Relaxed crystal structures

ZrNbMn4 (R3m), relaxed in r2SCAN+rVV10:
{"group": "R3m", "cell": {"a": 5.17, "c": 12.034}, "sites": [["Zr", "3a", 0, 0, 0], ["Nb", "3a", 0, 0, 0.2535], ["Mn", "3a", 0, 0, 0.6274], ["Mn", "9b", 0.1664, 0.8336, 0.4609]]}

ZrNbFe4 (F-43m), relaxed in r2SCAN+rVV10:
{"group": "F-43m", "cell": {"a": 6.974}, "sites": [["Zr", "4a", 0, 0, 0], ["Nb", "4c", 0.25, 0.25, 0.25], ["Fe", "16e", 0.6248, 0.6248, 0.6248]]}

Zr3NbFe8 (P-4m2), relaxed in r2SCAN+rVV10:
{"group": "P-4m2", "cell": {"a": 4.969, "c": 7.026}, "sites": [["Nb", "1a", 0, 0, 0], ["Zr", "1c", 0.5, 0.5, 0.5], ["Zr", "2g", 0, 0.5, 0.2464], ["Fe", "4j", 0.2488, 0, 0.373], ["Fe", "4k", 0.2486, 0.5, 0.8769]]}

ZrNbCo4Sn2 (P4/mmm), relaxed in r2SCAN+rVV10:
{"group": "P4/mmm", "cell": {"a": 4.378, "c": 6.196}, "sites": [["Zr", "1a", 0, 0, 0], ["Nb", "1d", 0.5, 0.5, 0.5], ["Sn", "1c", 0.5, 0.5, 0], ["Sn", "1b", 0, 0, 0.5], ["Co", "4i", 0, 0.5, 0.259]]}

ZrNbFe4Sn2 (P4/mmm), relaxed in rev-vdW-DF2:
{"group": "P4/mmm", "cell": {"a": 4.343, "c": 6.227}, "sites": [["Zr", "1a", 0, 0, 0], ["Nb", "1d", 0.5, 0.5, 0.5], ["Sn", "1c", 0.5, 0.5, 0], ["Sn", "1b", 0, 0, 0.5], ["Fe", "4i", 0, 0.5, 0.2589]]}

ZrNbFe2Ru2Sn2 (P-4m2), relaxed in r2SCAN+rVV10:
{"group": "P-4m2", "cell": {"a": 4.451, "c": 6.384}, "sites": [["Zr", "1a", 0, 0, 0], ["Nb", "1c", 0.5, 0.5, 0.5], ["Sn", "1b", 0.5, 0.5, 0], ["Sn", "1d", 0, 0, 0.5], ["Fe", "2g", 0, 0.5, 0.2596], ["Ru", "2g", 0, 0.5, 0.7416]]}

ZrNbFe2Co2AlSn (P-4m2), relaxed in r2SCAN+rVV10:
{"group": "P-4m2", "cell": {"a": 4.288, "c": 6.203}, "sites": [["Zr", "1a", 0, 0, 0], ["Nb", "1c", 0.5, 0.5, 0.5], ["Sn", "1b", 0.5, 0.5, 0], ["Al", "1d", 0, 0, 0.5], ["Fe", "2g", 0, 0.5, 0.2677], ["Co", "2g", 0, 0.5, 0.7325]]}

ZrNbFe2Co2Ga2 (P-4m2), relaxed in r2SCAN+rVV10:
{"group": "P-4m2", "cell": {"a": 4.217, "c": 6.065}, "sites": [["Zr", "1a", 0, 0, 0], ["Nb", "1c", 0.5, 0.5, 0.5], ["Ga", "1b", 0.5, 0.5, 0], ["Ga", "1d", 0, 0, 0.5], ["Fe", "2g", 0, 0.5, 0.2611], ["Co", "2g", 0, 0.5, 0.7419]]}

YZr2NbFe8 (P-4m2), relaxed in r2SCAN+rVV10:
{"group": "P-4m2", "cell": {"a": 5.011, "c": 7.084}, "sites": [["Nb", "1a", 0, 0, 0], ["Y", "1c", 0.5, 0.5, 0.5], ["Zr", "2g", 0, 0.5, 0.2449], ["Fe", "4j", 0.2458, 0, 0.3694], ["Fe", "4k", 0.2465, 0.5, 0.8804]]}

ScZr2NbFe8 (P-4m2), relaxed in r2SCAN+rVV10:
{"group": "P-4m2", "cell": {"a": 4.958, "c": 7.002}, "sites": [["Nb", "1a", 0, 0, 0], ["Sc", "1c", 0.5, 0.5, 0.5], ["Zr", "2g", 0, 0.5, 0.2511], ["Fe", "4j", 0.2489, 0, 0.3728], ["Fe", "4k", 0.2484, 0.5, 0.8772]]}

ScZr2NbFe8 (P3m1), relaxed in r2SCAN+rVV10:
{"group": "P3m1", "cell": {"a": 4.971, "c": 8.075}, "sites": [["Zr", "1b", "1/3", "2/3", 0.065], ["Zr", "1c", "2/3", "1/3", 0.936], ["Nb", "1b", "1/3", "2/3", 0.4429], ["Sc", "1c", "2/3", "1/3", 0.5586], ["Fe", "1a", 0, 0, -0.0001], ["Fe", "1a", 0, 0, 0.5], ["Fe", "3d", 0.1674, 0.8326, 0.7468], ["Fe", "3d", 0.8321, 0.1679, 0.2526]]}

ScZr2NbFe8 (R3m), relaxed in r2SCAN+rVV10:
{"group": "R3m", "cell": {"a": 4.955, "c": 24.271}, "sites": [["Nb", "3a", 0, 0, 0], ["Zr", "3a", 0, 0, 0.1249], ["Zr", "3a", 0, 0, 0.5022], ["Sc", "3a", 0, 0, 0.627], ["Fe", "3a", 0, 0, 0.3135], ["Fe", "3a", 0, 0, 0.8135], ["Fe", "9b", 0.5002, 0.4998, 0.0625], ["Fe", "9b", 0.4999, 0.5001, 0.5645]]}
